Relaxed surfaces of CTi2H2 (P-3m1)

Miller indices refer to the conventional cell with roughly a = 3.1 Å, c = 5.0 Å. A slab's termination, or an adsorbate's site, needn't be the most stable one. Unless it was free, the lattice is the bulk crystal's, which may come from another functional.

A (0001) slab (3 C, 6 H and 6 Ti atoms), relaxed in r2SCAN+D4:
15
Lattice="3.0762 0 0 -1.5381 2.6641 0 0 0 28.6369" pbc="T T F"
H 0 1.776 7.183
Ti 1.538 0.888 8.148
C 0 0 9.277
Ti 0 1.776 10.449
H 1.538 0.888 11.243
H 0 1.776 12.365
Ti 1.538 0.888 13.154
C 0 0 14.318
Ti 0 1.776 15.483
H 1.538 0.888 16.272
H 0 1.776 17.394
Ti 1.538 0.888 18.188
C 0 0 19.36
Ti 0 1.776 20.489
H 1.538 0.888 21.454
